Relaxed crystal structures

Li2AgAsS4 (I-4), relaxed in r2SCAN+rVV10:
{"group": "I-4", "cell": {"a": 5.587, "c": 10.734}, "sites": [["Li", "2a", 0, 0, 0], ["Ag", "2c", 0, 0.5, 0.25], ["Li", "2d", 0, 0.5, 0.75], ["As", "2b", 0, 0, 0.5], ["S", "8g", 0.2834, 0.2644, 0.1166]]}

KLiAgSbS4 (P31), relaxed in r2SCAN+rVV10:
{"group": "P3_1", "cell": {"a": 6.512, "c": 16.303}, "sites": [["K", "3a", 0.5566, 0.5522, 0], ["Sb", "3a", 0.2826, 0, 0.8316], ["Ag", "3a", 0.9178, 0.3182, 0.9049], ["Li", "3a", 0.5952, 0.6761, 0.7527], ["S", "3a", 0.5042, 0.02, 0.9481], ["S", "3a", 0.4804, -0.0366, 0.7179], ["S", "3a", 0.2542, 0.3465, 0.8236], ["S", "3a", 0.896, 0.6751, 0.8388]]}

KLiAgSbS4 (P-421m), relaxed in r2SCAN+rVV10:
{"group": "P-42_1m", "cell": {"a": 6.775, "c": 8.383}, "sites": [["K", "2c", 0, 0.5, 0.2553], ["Li", "2a", 0, 0, 0], ["Ag", "2b", 0, 0, 0.5], ["Sb", "2c", 0, 0.5, 0.7635], ["S", "4e", 0.1988, 0.6988, 0.599], ["S", "4e", 0.297, 0.797, 0.0814]]}
